Relaxed structures from a DFT study of AlCl3 adsorbed on Ge(111), with one Cl on each top Ge atom

They can include metastable forms and reference structures, such as a clean host or a free molecule. Learned potentials proposed many of the starting structures, and made any amorphous part.

A slab (AlCl12Ge54H9), relaxed in r2SCAN+rVV10 with the first 27 atoms held:
76
Lattice="11.9997 0 0 -5.9999 10.3921 0 0 0 32" pbc="T T F"
H 0 0 5
H 4 0 5
H 8 0 5
H -2 3.464 5
H 2 3.464 5
H 6 3.464 5
H -4 6.928 5
H 0 6.928 5
H 4 6.928 5
Ge 0 0 6.541
Ge 4 0 6.541
Ge 8 0 6.541
Ge -2 3.464 6.541
Ge 2 3.464 6.541
Ge 6 3.464 6.541
Ge -4 6.928 6.541
Ge 0 6.928 6.541
Ge 4 6.928 6.541
Ge 0 2.309 7.357
Ge 4 2.309 7.357
Ge 8 2.309 7.357
Ge -2 5.773 7.357
Ge 2 5.773 7.357
Ge 6 5.773 7.357
Ge -4 9.237 7.357
Ge 0 9.237 7.357
Ge 4 9.237 7.357
Ge 0.004 2.307 9.792
Ge 4.002 2.308 9.794
Ge 8.001 2.305 9.793
Ge -1.996 5.774 9.793
Ge 2.007 5.775 9.793
Ge 6.004 5.771 9.796
Ge -3.998 9.236 9.793
Ge 0.002 9.236 9.793
Ge 4.002 9.23 9.792
Ge 10.005 1.148 10.605
Ge 2.004 1.152 10.617
Ge 6.002 1.152 10.614
Ge 0.007 4.617 10.605
Ge 4.005 4.616 10.617
Ge 8.009 4.613 10.615
Ge -1.996 8.082 10.614
Ge 2.002 8.081 10.62
Ge 6.004 8.08 10.617
Ge 10.001 1.14 13.051
Ge 2.003 1.153 13.066
Ge 6 1.153 13.062
Ge 0.014 4.627 13.052
Ge 3.995 4.621 13.066
Ge 7.978 4.632 13.068
Ge -1.998 8.084 13.061
Ge 2.001 8.083 13.071
Ge 5.996 8.086 13.065
Ge 7.999 0.001 13.848
Ge -2 3.465 13.772
Ge 5.992 3.459 13.845
Ge -4 6.938 13.844
Ge 0 6.929 13.847
Ge 4.002 6.927 13.849
Ge -1.996 10.39 13.846
Ge 0.006 0.001 13.851
Ge 2.003 3.459 13.851
Cl 8.023 0.029 15.997
Cl -1.778 3.322 15.969
Cl 2.014 3.457 16
Cl 6.047 3.458 15.993
Cl -3.972 6.891 15.992
Cl -0.014 6.893 15.995
Cl 4.01 6.922 16
Cl -5.985 10.381 16
Cl -1.984 10.382 15.997
Al 9.841 3.586 18.623
Cl 8.045 2.553 18.796
Cl -2.162 5.659 18.782
Cl -0.378 2.561 18.966

A slab (AlCl12Ge54H9), relaxed in r2SCAN+rVV10 with the first 27 atoms held:
76
Lattice="11.9997 0 0 -5.9999 10.3921 0 0 0 32" pbc="T T F"
H 0 0 5
H 4 0 5
H 8 0 5
H -2 3.464 5
H 2 3.464 5
H 6 3.464 5
H -4 6.928 5
H 0 6.928 5
H 4 6.928 5
Ge 0 0 6.541
Ge 4 0 6.541
Ge 8 0 6.541
Ge -2 3.464 6.541
Ge 2 3.464 6.541
Ge 6 3.464 6.541
Ge -4 6.928 6.541
Ge 0 6.928 6.541
Ge 4 6.928 6.541
Ge 0 2.309 7.357
Ge 4 2.309 7.357
Ge 8 2.309 7.357
Ge -2 5.773 7.357
Ge 2 5.773 7.357
Ge 6 5.773 7.357
Ge -4 9.237 7.357
Ge 0 9.237 7.357
Ge 4 9.237 7.357
Ge 0.002 2.307 9.793
Ge 4.003 2.308 9.793
Ge 8.004 2.307 9.793
Ge -1.997 5.77 9.793
Ge 2.003 5.771 9.793
Ge 6.002 5.771 9.793
Ge -3.998 9.236 9.793
Ge 0.004 9.236 9.793
Ge 4.003 9.237 9.793
Ge 2.004 1.153 10.613
Ge 6.005 1.153 10.613
Ge 10.004 1.152 10.62
Ge 0.005 4.615 10.613
Ge 4.004 4.616 10.616
Ge 8.004 4.615 10.613
Ge -1.996 8.08 10.609
Ge 2.005 8.08 10.613
Ge 6.003 8.08 10.613
Ge 2.003 1.152 13.061
Ge 6.008 1.152 13.061
Ge 10.005 1.151 13.072
Ge 0.005 4.612 13.061
Ge 4.006 4.615 13.064
Ge 8.006 4.612 13.061
Ge -1.994 8.079 13.056
Ge 2.008 8.081 13.061
Ge 6.003 8.081 13.061
Ge -1.993 3.462 13.846
Ge 2.008 3.46 13.843
Ge 6.007 3.46 13.843
Ge -3.994 6.924 13.828
Ge 0.008 6.923 13.829
Ge 4.007 6.923 13.843
Ge -5.991 10.387 13.846
Ge -1.993 10.388 13.829
Ge 2.005 10.387 13.847
Cl -1.989 3.48 15.999
Cl 2.008 3.455 15.996
Cl 6.015 3.455 15.996
Cl -3.994 6.919 15.988
Cl 0.015 6.918 15.989
Cl 4.011 6.925 15.996
Cl -5.969 10.374 15.999
Cl -1.988 10.39 15.988
Cl 1.992 10.374 15.999
Al -1.999 8.074 18.895
Cl -2.013 6.005 18.966
Cl -3.784 9.12 18.966
Cl -0.201 9.097 18.966

A slab (AlCl12Ge54H9), relaxed in r2SCAN+rVV10 with the first 27 atoms held:
76
Lattice="11.9997 0 0 -5.9999 10.3921 0 0 0 32" pbc="T T F"
H 0 0 5
H 4 0 5
H 8 0 5
H -2 3.464 5
H 2 3.464 5
H 6 3.464 5
H -4 6.928 5
H 0 6.928 5
H 4 6.928 5
Ge 0 0 6.541
Ge 4 0 6.541
Ge 8 0 6.541
Ge -2 3.464 6.541
Ge 2 3.464 6.541
Ge 6 3.464 6.541
Ge -4 6.928 6.541
Ge 0 6.928 6.541
Ge 4 6.928 6.541
Ge 0 2.309 7.357
Ge 4 2.309 7.357
Ge 8 2.309 7.357
Ge -2 5.773 7.357
Ge 2 5.773 7.357
Ge 6 5.773 7.357
Ge -4 9.237 7.357
Ge 0 9.237 7.357
Ge 4 9.237 7.357
Ge 0.001 2.304 9.793
Ge 4.004 2.306 9.792
Ge 8.001 2.308 9.794
Ge -1.996 5.771 9.795
Ge 2.004 5.773 9.793
Ge 6.007 5.774 9.792
Ge -3.998 9.23 9.793
Ge 0.001 9.236 9.794
Ge 4.002 9.235 9.793
Ge 2.005 1.148 10.606
Ge 6.004 1.152 10.617
Ge 10.001 1.151 10.615
Ge 0.009 4.613 10.614
Ge 4.008 4.617 10.605
Ge 8.005 4.615 10.618
Ge -1.996 8.079 10.617
Ge 2.003 8.082 10.614
Ge 6.002 8.08 10.62
Ge 1.999 1.138 13.052
Ge 6.001 1.152 13.067
Ge 9.999 1.152 13.063
Ge -0.022 4.63 13.066
Ge 4.013 4.624 13.051
Ge 7.994 4.619 13.067
Ge -2.005 8.085 13.065
Ge 2.001 8.082 13.061
Ge 6 8.08 13.071
Ge 1.999 3.463 13.77
Ge 9.992 3.458 13.845
Ge 0 6.936 13.844
Ge 3.998 6.926 13.848
Ge 2.002 10.388 13.847
Ge 5.998 10.391 13.847
Ge 4.004 0 13.852
Ge 6.001 3.457 13.852
Ge -3.999 6.926 13.85
Cl 0.021 0.026 15.996
Cl 2.212 3.351 15.968
Cl -1.95 3.455 15.993
Cl 6.011 3.455 16.001
Cl -3.99 6.92 16
Cl 0.026 6.891 15.991
Cl 3.983 6.892 15.997
Cl -1.991 10.385 16.001
Cl 2.013 10.38 15.997
Al 1.814 3.561 18.636
Cl 0.036 2.495 18.79
Cl 1.77 5.632 18.797
Cl 3.613 2.566 18.968

A slab (Cl9Ge54H9), relaxed in r2SCAN+rVV10 with the first 27 atoms held:
72
Lattice="11.9997 0 0 -5.9999 10.3921 0 0 0 28" pbc="T T F"
H 0 0 5
H 4 0 5
H 8 0 5
H -2 3.464 5
H 2 3.464 5
H 6 3.464 5
H -4 6.928 5
H 0 6.928 5
H 4 6.928 5
Ge 0 0 6.541
Ge 4 0 6.541
Ge 8 0 6.541
Ge -2 3.464 6.541
Ge 2 3.464 6.541
Ge 6 3.464 6.541
Ge -4 6.928 6.541
Ge 0 6.928 6.541
Ge 4 6.928 6.541
Ge 0 2.309 7.357
Ge 4 2.309 7.357
Ge 8 2.309 7.357
Ge -2 5.773 7.357
Ge 2 5.773 7.357
Ge 6 5.773 7.357
Ge -4 9.237 7.357
Ge 0 9.237 7.357
Ge 4 9.237 7.357
Ge 0.002 2.308 9.793
Ge 4.002 2.308 9.793
Ge 8.002 2.308 9.793
Ge -1.998 5.772 9.794
Ge 2.002 5.772 9.793
Ge 6.002 5.772 9.793
Ge -3.998 9.236 9.793
Ge 0.002 9.236 9.793
Ge 4.002 9.236 9.793
Ge 2.003 1.152 10.614
Ge 6.003 1.152 10.614
Ge 10.003 1.152 10.614
Ge 0.004 4.616 10.615
Ge 4.003 4.616 10.614
Ge 8.003 4.616 10.614
Ge -1.996 8.08 10.614
Ge 2.003 8.08 10.614
Ge 6.003 8.08 10.614
Ge 2.004 1.152 13.062
Ge 6.004 1.152 13.062
Ge 10.004 1.152 13.062
Ge 0.004 4.616 13.064
Ge 4.004 4.616 13.062
Ge 8.004 4.616 13.062
Ge -1.996 8.08 13.062
Ge 2.004 8.08 13.062
Ge 6.004 8.08 13.062
Ge -1.995 3.46 13.84
Ge 2.005 3.461 13.841
Ge 6.005 3.46 13.84
Ge -3.995 6.925 13.84
Ge 0.005 6.925 13.84
Ge 4.006 6.924 13.84
Ge -5.994 10.389 13.84
Ge -1.994 10.389 13.84
Ge 2.006 10.389 13.84
Cl -1.993 3.457 15.995
Cl 2.01 3.458 15.996
Cl 6.009 3.458 15.994
Cl -3.99 6.922 15.994
Cl 0.009 6.925 15.995
Cl 4.011 6.922 15.994
Cl -5.989 10.386 15.994
Cl -1.991 10.387 15.994
Cl 2.01 10.386 15.995
